Relaxed surfaces of Lu2V2O7 (C2/m)

Miller indices refer to the conventional cell with roughly a = 6.5 Å, b = 9.2 Å, c = 5.2 Å, beta = 100.0°. A slab's termination, or an adsorbate's site, needn't be the most stable one. Unless it was free, the lattice is the bulk crystal's, which may come from another functional.

A (111) slab (8 Lu, 28 O and 8 V atoms, net moment 8 μB), relaxed in r2SCAN+rVV10:
44
Lattice="5.6372 0 0 1.3874 7.8798 0 0 0 27.8043" pbc="T T F"
O 3.83 1.297 7.741
O 3.901 4.619 8.151
O 1.541 6.105 8.28
V 6.191 7.668 8.323
Lu 5.162 2.871 8.395
O 0.55 0.941 8.639
O 1.531 3.416 9.054
V 2.518 4.914 9.085
Lu 2.414 1.351 9.459
O 4.987 7.352 9.602
O 4.092 2.656 10.207
O 2.837 5.331 10.8
O 1.998 0.63 11.466
Lu 4.582 6.645 11.545
V 4.468 3.177 11.853
O 5.483 4.629 11.861
O 5.429 1.94 12.471
O 6.439 7.081 12.533
V 0.757 0.42 12.766
Lu 1.757 5.094 12.781
O 3.122 3.342 12.99
O 3.268 6.61 13.331
O 1.307 1 14.474
O 1.454 4.268 14.815
Lu 2.818 2.516 15.024
V 3.818 7.19 15.039
O 3.774 0.529 15.271
O 4.783 5.67 15.333
O 4.729 2.981 15.943
V 5.744 4.433 15.951
Lu 5.63 0.965 16.259
O 2.577 6.98 16.338
O 1.739 2.278 17.005
O 6.12 4.954 17.598
O 5.225 0.257 18.202
Lu 2.161 6.258 18.345
V 2.058 2.696 18.719
O 3.044 4.194 18.751
O 4.025 6.668 19.165
Lu 5.051 4.739 19.409
O 3.034 1.505 19.524
V 5.409 7.821 19.481
O 0.674 2.991 19.653
O 6.382 6.313 20.064

A (11-1) slab (12 Lu, 42 O and 12 V atoms, net moment 12 μB), relaxed in r2SCAN+rVV10:
66
Lattice="5.6372 0 0 0.7382 13.5709 0 0 0 27.0504" pbc="T T F"
O 1.2 12.094 7.72
Lu 3.36 1.156 8.496
O 2.133 2.875 8.459
O 3.207 8.897 8.592
O 5.663 9.807 8.774
O 5.185 1.907 8.854
V 5.911 11.561 8.908
O 4.456 12.587 8.958
O 1.221 6.07 9.075
V 2.322 4.56 9.221
Lu 1.343 8.155 9.257
V 0.838 2.178 10.022
V 4.115 9.112 10.006
O 2.178 0.908 10.207
O 3.754 4.785 10.356
O 1.218 11.715 10.385
O 5.256 7.796 10.561
O 1.228 3.891 10.729
Lu 5.558 5.701 10.921
Lu 3.183 12.465 10.864
O 2.55 8.481 11.046
O 4.32 10.614 11.001
O 5.515 1.698 11.522
Lu 2.796 4.369 12.324
O 1.604 6.227 12.306
O 4.783 13.061 12.268
Lu 5.945 11.194 12.375
V 1.967 7.943 12.69
V 4.509 1.136 12.772
O 2.215 12.126 12.831
O 3.179 2.311 12.93
O 4.652 5.25 12.967
O 0.747 9.202 13.048
O 1.378 4.056 14.002
O 3.111 8.007 14.083
O 4.583 10.946 14.121
O 5.548 1.132 14.219
V 3.254 12.121 14.278
V 5.796 5.314 14.36
Lu 1.818 2.063 14.675
O 0.522 7.031 14.744
Lu 4.967 8.889 14.727
O 2.98 0.196 14.783
O 2.248 11.559 15.528
O 3.442 2.643 16.049
O 5.213 4.776 16.004
Lu 2.205 7.557 16.129
Lu 4.579 0.792 16.186
O 0.897 9.367 16.322
O 2.507 5.462 16.489
O 0.908 1.542 16.665
O 4.009 8.472 16.694
O 5.585 12.349 16.844
V 3.647 4.145 17.044
V 1.288 11.08 17.028
Lu 0.782 5.103 17.793
V 5.441 8.697 17.829
O 0.905 7.188 17.975
O 3.307 0.67 18.092
V 1.852 1.696 18.143
O 2.578 11.35 18.197
O 2.1 3.451 18.276
O 4.556 4.361 18.458
O 5.63 10.383 18.591
Lu 4.403 12.102 18.554
O 0.926 1.163 19.33

A (20-1) slab (16 Lu, 56 O and 16 V atoms, net moment 16 μB), relaxed in r2SCAN+rVV10:
88
Lattice="7.214 0 0 -2.62 14.1882 0 0 0 27.0097" pbc="T T F"
O 5.816 1.178 7.504
O 2.03 0.15 8.411
O 6.171 5.038 8.428
O 0.766 7.242 8.423
O 4.791 12.167 8.399
O 1.91 4.409 8.612
O 0.546 11.563 8.569
V 0.509 5.608 8.935
V -0.867 12.71 8.915
V 5.491 1.45 9.038
Lu 2.736 12.019 9.044
Lu 1.854 2.186 9.069
O 4.071 2.567 9.109
Lu 4.122 4.806 9.099
Lu 0.555 9.308 9.074
O 2.685 9.833 9.233
V 4.063 8.599 9.6
O 3.796 6.785 9.727
O -1.449 9.231 9.708
O 2.479 14.077 9.745
O -0.232 2.105 9.75
O 0.406 5.681 10.617
O -0.952 12.788 10.595
O 2.089 2.303 11.177
O 4.027 4.533 11.222
O 0.788 9.388 11.193
O 2.712 11.804 11.153
O 3.817 8.808 11.543
V 2.425 10.061 11.65
O 5.08 1.795 11.81
V 3.67 2.883 11.87
Lu 0.044 2.227 12.031
Lu 3.741 6.569 12
Lu -1.214 9.3 11.991
Lu 2.426 13.768 12.026
O 7.197 0.036 12.414
O 5.875 7.097 12.403
V -1.21 13.004 12.442
V 0.119 5.919 12.452
O -0.265 4.179 12.816
O 1.767 6.606 12.804
O -1.583 11.248 12.782
O 0.438 13.706 12.793
O 2.353 10.157 13.449
O 3.39 3.076 13.561
O 0.111 1.985 14.228
O 3.975 6.627 14.206
O -1.207 9.053 14.193
O 2.684 13.714 14.217
V 6.952 0.229 14.567
O -0.133 6.135 14.607
V 5.623 7.313 14.558
O -1.455 13.197 14.595
Lu -0.258 3.933 15.019
Lu 2.001 6.663 15.01
Lu -1.516 11.006 14.979
Lu 0.696 13.653 14.983
V 2.072 10.35 15.14
O 0.662 11.438 15.2
V 3.317 3.171 15.36
O 1.925 4.424 15.466
O 4.955 3.844 15.817
O 1.716 8.7 15.788
O 3.653 10.93 15.832
O 3.03 1.429 15.857
O 6.694 0.445 16.415
O 5.337 7.551 16.393
O -0.023 4.002 17.302
O 1.946 6.448 17.282
O -1.24 11.128 17.259
O 0.643 13.343 17.264
V 1.679 4.633 17.409
O 3.057 3.4 17.776
Lu 5.188 3.925 17.935
Lu 1.62 8.426 17.911
O 1.671 10.666 17.901
Lu 3.888 11.046 17.941
Lu 3.006 1.214 17.966
V 0.251 11.782 17.972
V 6.61 0.522 18.095
V 5.233 7.625 18.075
O 5.196 1.67 18.44
O 3.832 8.824 18.397
O 0.951 1.066 18.611
O 4.976 5.991 18.587
O -0.428 8.195 18.582
O 3.712 13.083 18.599
O -0.074 12.054 19.505

A (110) slab (4 Lu, 14 O and 4 V atoms, net moment 4 μB), relaxed in r2SCAN+rVV10:
22
Lattice="5.1237 0 0 0.5843 5.6068 0 0 0 24.9226" pbc="T T F"
O 2.288 1.77 7.675
O 4.787 5.036 7.801
Lu 0.771 3.207 8.269
V 3.383 0.758 8.581
O 4.591 1.916 9.289
O 2.573 0.124 9.925
O 1.381 3.606 10.146
V 2.313 4.738 11.27
Lu 5.133 2.357 11.44
O 0.852 0.51 12.062
O 3.819 4.039 12.122
O 1.305 3.558 12.801
O 3.688 1.48 12.86
Lu 5.114 5.239 13.483
V 2.81 2.859 13.652
O 3.743 3.991 14.777
O 1.967 1.865 14.998
O 5.072 0.074 15.634
V 1.157 1.231 16.342
Lu 4.353 4.389 16.654
O 0.337 2.561 17.121
O 2.252 0.219 17.247

A (061) slab (14 Lu, 49 O and 14 V atoms, net moment 14 μB), relaxed in r2SCAN+rVV10:
77
Lattice="6.475 0 0 0.4636 15.8072 0 0 0 25.1675" pbc="T T F"
O 5.278 7.467 7.735
O 4.418 1.979 7.861
O 1.733 8.568 7.86
O 2.704 12.886 7.875
V 3.442 8.197 8.18
V 6.376 8.903 8.323
O 4.445 9.651 8.482
Lu 3.294 0.573 8.739
Lu 6.087 2.737 8.697
O 0.526 4.662 8.713
O 5.589 15.087 8.767
O 1.358 1.559 9.124
Lu 5.422 5.962 9.276
O 3.337 6.863 9.352
V 2.742 12.945 9.462
O 4.741 12.495 9.601
O 0.901 13.246 9.801
O 4.228 4.282 9.898
V 5.814 13.848 9.858
O 6.566 9.463 10.013
O 3.201 14.585 10.046
Lu 2.11 5.248 10.097
Lu 4.603 10.496 10.505
O 2.619 11.418 10.482
O 0.357 6.44 10.735
O 3.43 1.342 10.795
V 1.34 1.878 10.946
O 6.023 2.425 10.85
V 4.24 2.982 11.243
O 2.102 3.482 11.446
O 5.623 14.421 11.514
O 3.339 9.079 11.563
Lu 1.364 10.122 11.618
Lu 3.682 15.325 12.025
O 1.243 0.57 12.13
O 2.515 6.125 12.194
O 5.865 11.008 12.188
V 0.328 6.796 12.504
O 5.088 7.23 12.584
V 3.373 7.664 12.663
O 4.311 3.452 12.979
O 1.186 8.335 12.974
O 2.458 13.89 13.038
Lu 0.482 14.942 13.143
Lu 2.337 4.338 13.55
O 0.362 5.381 13.604
O 4.553 0.039 13.653
O 1.599 10.978 13.722
V 5.936 11.478 13.925
V 2.361 12.582 14.221
O 4.153 12.035 14.317
O 3.344 8.02 14.433
O 6.746 13.118 14.372
O 1.082 3.042 14.685
Lu 5.573 3.964 14.663
Lu 1.591 9.212 15.071
O 0.964 15.682 15.121
O 3.61 4.997 15.155
V 4.362 0.612 15.309
O 5.948 10.178 15.27
O 2.8 1.214 15.366
O 5.435 1.965 15.567
V 0.959 1.514 15.706
O 0.364 7.597 15.816
Lu 4.754 8.498 15.891
O 2.343 12.901 16.043
Lu 0.408 13.887 16.428
O 5.05 15.18 16.4
O 3.175 9.798 16.455
Lu 4.089 11.723 16.471
O 5.731 4.809 16.685
V 3.801 5.557 16.845
V 0.259 6.263 16.988
O 0.997 1.574 17.293
O 1.969 5.891 17.307
O 5.759 12.481 17.306
O 4.898 6.993 17.433

A (021) slab (8 Lu, 28 O and 8 V atoms, net moment 8 μB), relaxed in r2SCAN+rVV10:
44
Lattice="6.475 0 0 2.3129 6.8332 0 0 0 28.0391" pbc="T T F"
O 4.959 4.231 7.706
O 0.995 0.377 8.373
Lu 3.28 4.944 8.538
V 5.465 0.723 8.721
O 3.627 1.089 8.812
O 1.903 3.194 8.752
O 7.659 5.81 8.814
V 2.047 1.522 9.205
Lu 6.305 4.173 9.217
O 6.047 2.065 9.778
O 4.463 4.921 10.271
O 1.961 1.355 10.963
O 6.671 4.147 11.572
Lu 6.455 1.956 11.923
V 4.46 4.577 12.033
O 5.19 0.211 12.16
O 2.745 4.925 12.363
O 4.526 2.835 12.509
Lu 3.236 1.145 12.726
V 7.541 5.317 12.655
O 5.282 5.814 13.107
O 1.314 1.79 13.603
O 7.473 5.043 14.436
O 3.506 1.02 14.932
Lu 5.552 5.688 15.313
V 1.247 1.516 15.384
O 4.262 3.998 15.53
O 6.043 1.908 15.676
O 3.598 6.623 15.879
V 4.328 2.256 16.006
Lu 2.332 4.877 16.116
O 2.117 2.686 16.467
O 6.827 5.478 17.076
O 4.325 1.912 17.768
O 2.741 4.768 18.261
Lu 2.483 2.66 18.822
V 6.741 5.311 18.835
O 1.129 1.023 19.225
O 5.161 5.744 19.227
O 6.885 3.639 19.287
V 3.323 6.11 19.318
Lu 5.508 1.89 19.501
O 7.792 6.456 19.666
O 3.829 2.603 20.334

A (001) slab (12 Lu, 42 O and 12 V atoms, net moment 12 μB), relaxed in r2SCAN+rVV10:
66
Lattice="6.475 0 0 0 9.2295 0 0 0 30.3586" pbc="T T F"
O 4.96 0 6.644
V 4.746 0 8.216
V 1.586 4.615 8.272
O 3.065 0 8.755
O 6.322 4.615 8.791
O 1.986 3.029 8.98
O 1.986 6.2 8.98
O 5.24 1.473 9.061
O 5.24 7.757 9.061
Lu 3.215 1.737 10.144
Lu 6.459 2.875 10.119
Lu 6.459 6.354 10.119
Lu 3.215 7.493 10.144
O 1.294 1.534 11.195
O 4.527 3.093 11.161
O 4.527 6.136 11.161
O 1.294 7.696 11.195
O 3.461 0 11.557
O 0.229 4.615 11.565
V 4.489 4.615 12.141
V 1.24 0 12.151
O 6.006 0 12.645
O 2.77 4.615 12.639
V 4.333 0 13.161
V 1.106 4.615 13.161
O 2.056 0 13.796
O 5.292 4.615 13.796
O 4.267 1.512 14.126
O 1.034 3.108 14.129
O 1.034 6.122 14.129
O 4.267 7.717 14.126
Lu 2.314 1.725 15.182
Lu 5.55 2.89 15.177
Lu 5.55 6.339 15.177
Lu 2.314 7.505 15.182
O 0.354 1.507 16.23
O 3.597 3.102 16.232
O 3.597 6.127 16.232
O 0.354 7.723 16.23
O 2.571 0 16.563
O 5.807 4.615 16.562
V 0.282 0 17.198
V 3.53 4.615 17.197
O 5.094 0 17.72
O 1.857 4.615 17.714
V 3.374 0 18.217
V 0.149 4.615 18.207
O 1.16 0 18.793
O 4.402 4.615 18.801
O 3.336 1.521 19.197
O 0.094 3.081 19.163
O 0.094 6.148 19.163
O 3.336 7.708 19.197
Lu 1.405 1.739 20.24
Lu 4.648 2.878 20.214
Lu 4.648 6.352 20.214
Lu 1.405 7.49 20.24
O 2.623 3.142 21.298
O 2.623 6.088 21.298
O 5.877 1.586 21.378
O 5.877 7.644 21.378
O 1.541 0 21.568
O 4.799 4.615 21.604
V 6.277 0 22.087
V 3.118 4.615 22.143
O 2.903 4.615 23.714

A (132) slab (12 Lu, 42 O and 12 V atoms, net moment 12 μB), relaxed in r2SCAN+rVV10:
66
Lattice="8.001 0 0 2.3908 10.484 0 0 0 24.7656" pbc="T T F"
O 2.491 0.154 7.444
O 5.031 2.561 7.616
O 10.183 10.057 7.622
O 6.96 7.35 7.687
Lu 6.896 1.496 7.882
V 3.841 1.153 7.975
V 3.774 9.292 8.038
O 5.229 0.061 8.141
O 8.436 3.034 8.121
Lu 8.456 8.593 8.165
O 2.365 7.514 8.377
O 4.154 5.594 9.368
Lu 6.093 6.87 9.447
O 3.323 1.96 9.478
O 4.585 8.542 9.466
V 8.159 3.728 9.627
O 1.429 5.198 9.644
V 2.625 6.371 9.638
Lu 4.899 3.549 9.653
O 6.718 4.806 9.807
O 6.735 2.197 9.899
O 7.749 8.256 10.152
O 0.862 2.943 11.214
O 2.611 7.184 11.191
O 0.891 0.279 11.258
O 6.174 0.009 11.48
V 7.427 1.347 11.453
Lu 2.672 1.591 11.451
Lu 4.106 8.825 11.574
V 7.456 9.224 11.614
O 4.214 3.201 11.658
O 5.76 7.356 11.715
O 5.899 10.093 11.788
O 7.861 5.622 12.977
O 7.155 2.029 13.108
O 8 8.358 13.05
V 6.304 6.491 13.151
Lu 1.653 6.889 13.192
Lu 8.697 3.64 13.314
V 3.943 3.884 13.313
O 5.195 5.221 13.286
O 2.478 4.952 13.508
O 2.506 2.287 13.552
O 3.148 8.531 13.575
O 6.011 7.458 14.614
O 4.634 3.033 14.866
O 4.651 0.425 14.959
O 1.939 0.032 15.122
V 3.21 1.503 15.138
Lu 6.47 1.682 15.113
V 3.134 9.343 15.127
O 8.046 3.271 15.288
O 9.175 7.172 15.3
Lu 7.667 8.844 15.318
O 9.606 10.12 15.397
O 3.394 8.2 16.389
O 2.933 2.196 16.645
O 6.14 5.17 16.624
Lu 5.304 7.121 16.6
V 1.985 6.422 16.727
V 7.529 4.078 16.791
Lu 4.473 3.734 16.884
O 6.338 2.67 17.149
O 3.577 5.657 17.143
O 6.8 8.365 17.078
O 8.878 5.077 17.321

A (001) slab (6 Lu, 21 O and 6 V atoms, net moment 6 μB), relaxed in r2SCAN+rVV10 with the first 13 atoms held:
33
Lattice="5.6372 0 0 -1.9184 5.3007 0 0 0 29.856" pbc="T T F"
V 0.705 1.006 12.157
O 3.453 4.922 12.66
V 2.482 3.538 13.162
O 1.191 1.698 13.785
O 3.691 2.622 14.127
O 1.209 4.363 14.127
Lu 2.746 0.899 15.179
Lu -0.09 2.888 15.179
O 4.603 1.165 16.231
O -0.471 4.725 16.231
O 1.466 2.089 16.574
V 0.174 0.249 17.197
O 2.922 4.165 17.699
O 2.863 4.081 6.667
V 2.729 3.889 8.226
O 1.759 2.507 8.762
O 4.216 3.439 9.083
O 1.799 5.135 9.083
Lu 3.273 1.632 10.14
Lu 0.421 3.633 10.14
O 1.984 0.18 11.187
O -0.506 1.927 11.187
O 1.992 2.84 11.549
V 1.947 2.776 18.21
O 0.662 0.944 18.809
O 3.167 1.865 19.185
O 0.676 3.613 19.185
Lu 2.23 0.167 20.234
Lu -0.602 2.154 20.234
O 3.999 0.436 21.401
O -0.951 3.909 21.401
O 0.889 1.268 21.578
V 3.609 5.144 22.08

A (023) slab (14 Lu, 49 O and 14 V atoms, net moment 14 μB), relaxed in r2SCAN+rVV10 with the first 29 atoms held:
77
Lattice="6.475 0 0 2.3129 14.733 0 0 0 26.0929" pbc="T T F"
O 3.476 0.477 11.101
V 1.084 5.37 11.053
O 3.597 13.669 11.298
O 7.503 7.125 11.441
O 5.311 5.583 11.638
V 1.228 0.69 11.687
O 6.835 12.181 11.84
Lu 2.313 8.769 11.962
O 6.013 0.862 12.159
Lu 5.55 7.688 12.356
O 1.028 4.276 12.478
V 4.322 1.034 12.631
O 2.552 10.874 12.68
O 6.835 9.332 12.877
O 4.266 2.788 13.019
O 2.074 1.247 13.216
V 6.779 11.087 13.265
O 3.597 7.844 13.418
Lu 5.55 4.432 13.541
O 5.088 11.258 13.737
Lu 2.313 3.352 13.934
O 6.579 14.673 14.056
V 3.397 11.43 14.21
O 5.789 6.537 14.258
O 3.597 4.996 14.455
O 3.341 13.185 14.598
V 3.541 6.75 14.844
O 7.624 11.643 14.795
O 6.835 3.508 14.997
O 5.216 1.219 7.977
O 1.992 3.158 7.99
V 7.146 14.201 8.061
O 1.452 7.235 8.215
O 3.367 9.265 8.178
Lu 2.226 5.281 8.315
O 4.346 5.551 8.426
O 5.4 14.365 8.518
V 1.477 8.919 8.625
Lu 6.539 2.681 8.841
O 6.056 9.409 8.781
Lu 3.213 1.749 9.154
O 7.556 12.938 9.244
V 4.499 9.658 9.383
O 6.727 4.784 9.52
O 4.667 3.145 9.9
O 4.325 11.363 9.865
V 4.665 4.962 9.992
O 1.267 1.711 10.192
O 1.854 9.899 10.198
O 2.777 5.135 10.403
Lu 5.533 13.122 10.374
Lu 2.294 11.937 10.74
O 4.307 8.618 10.831
Lu 2.335 0.173 15.158
O 1.849 6.986 15.495
Lu 7.885 13.743 15.492
O 2.776 2.206 15.699
O 3.344 10.394 15.686
V 6.432 7.153 15.909
O 0.3 0.767 16.008
O 6.434 8.969 16.02
O 4.372 7.353 16.371
V 6.62 2.483 16.47
O 5.857 13.801 16.6
Lu 7.878 10.375 16.726
O 5.06 2.761 17.042
Lu 4.555 9.463 17.053
V 3.161 3.217 17.25
O 8.047 12.521 17.402
O 6.754 6.55 17.465
Lu 2.399 6.846 17.586
O 1.256 2.907 17.675
O 3.19 4.9 17.656
O 5.871 11.019 17.759
O 2.623 8.977 17.891
V 6.37 12.724 17.911
O 6.193 13.336 19.364

A (011) slab (10 Lu, 35 O and 10 V atoms, net moment 10 μB), relaxed in r2SCAN+rVV10 with the first 19 atoms held:
55
Lattice="6.475 0 0 -0.9246 10.5157 0 0 0 26.0615" pbc="T T F"
V 1.084 5.499 11.26
O 1.028 7.292 11.381
Lu 2.313 8.995 11.649
O 5.311 5.797 11.807
O 3.476 0.668 12.043
Lu 5.55 7.986 12.201
O 0.36 9.69 12.469
V 1.228 0.967 12.59
O 1.028 4.631 12.834
O 6.013 1.208 13.031
O 3.597 8.3 13.228
V 4.322 1.448 13.472
O 4.266 3.241 13.592
Lu 5.55 4.945 13.861
O 2.074 1.747 14.018
O 5.789 7.134 14.255
Lu 2.313 3.936 14.412
O 3.597 5.639 14.681
V 3.541 7.432 14.801
O 3.36 8.831 7.836
O 1.452 6.848 8.249
V 1.475 8.577 8.359
O -0.424 9.093 8.403
O 1.987 2.761 8.566
Lu 2.226 4.911 8.597
O 4.347 5.257 8.655
V 4.491 9.452 8.937
O 5.251 0.712 9.048
Lu 0.068 2.419 9.495
O 1.85 9.865 9.705
Lu 3.218 1.467 9.907
O 0.257 4.618 9.867
V 4.67 4.881 10.279
O 4.641 3.061 10.381
O 4.307 8.712 10.557
O 2.781 5.138 10.673
O 1.295 1.781 10.999
O 4.255 0.634 15.062
O 1.845 7.793 15.389
O 0.319 4.219 15.505
O -0.015 9.87 15.681
V -0.044 8.05 15.783
Lu 2.333 0.948 16.155
O 4.368 8.313 16.195
O 2.776 3.066 16.357
Lu 4.557 10.512 16.567
O 0.3 1.703 17.013
V 0.135 3.479 17.124
O 0.279 7.674 17.406
Lu 2.4 8.02 17.464
O 2.639 10.17 17.496
O 5.05 3.838 17.658
V 3.15 4.354 17.703
O 3.174 6.082 17.812
O 1.265 4.1 18.226

A (131) slab (10 Lu, 35 O and 10 V atoms, net moment 10 μB), relaxed in r2SCAN+rVV10:
55
Lattice="7.214 0 0 1.1481 8.8788 0 0 0 26.733" pbc="T T F"
O 3.997 0.27 7.454
O 6.941 0.368 7.592
O 2.957 6.624 7.664
Lu 3.009 8.583 7.747
V 6.599 8.827 8.299
O 6.697 7.168 8.679
V 6.813 5.406 9.247
O 7.114 3.46 9.521
Lu 3.18 5.949 9.586
O 2.988 3.637 9.84
O 5.167 5.16 9.808
O 3.234 8.207 9.79
O 5.262 0.827 9.861
Lu 5.031 2.988 10.084
O 1.153 5.572 10.25
V 1.381 3.376 10.621
O 1.51 1.649 11.011
V 2.901 8.833 11.431
O 3.217 6.54 11.87
Lu 5.338 0.239 11.997
O 5.245 2.468 12.071
O 1.283 8.403 12.092
O 1.155 3.969 12.312
O 6.238 6.923 12.251
Lu 1.077 6.203 12.363
O 4.344 8.871 12.563
V 4.645 6.529 12.972
O 4.836 4.821 13.367
V 5.027 3.113 13.761
O 5.329 0.771 14.17
Lu 1.381 3.44 14.37
O 1.303 5.673 14.421
O 3.434 2.719 14.482
O 1.175 1.239 14.641
Lu 3.186 0.525 14.736
O 4.427 7.175 14.662
O 6.456 3.102 14.863
V 6.771 0.809 15.302
O 8.162 7.993 15.722
V 1.077 6.267 16.112
O 1.305 4.07 16.483
Lu 4.641 6.654 16.649
O 6.438 1.436 16.943
O 4.505 4.482 16.925
O 6.684 6.005 16.893
O 4.41 8.815 16.872
Lu 6.493 3.693 17.147
O 2.558 6.183 17.212
V 2.859 4.236 17.486
O 2.975 2.474 18.054
V 3.073 0.815 18.434
Lu 6.664 1.059 18.986
O 1.583 0.396 19.141
O 6.715 3.018 19.069
O 4.527 0.494 19.279
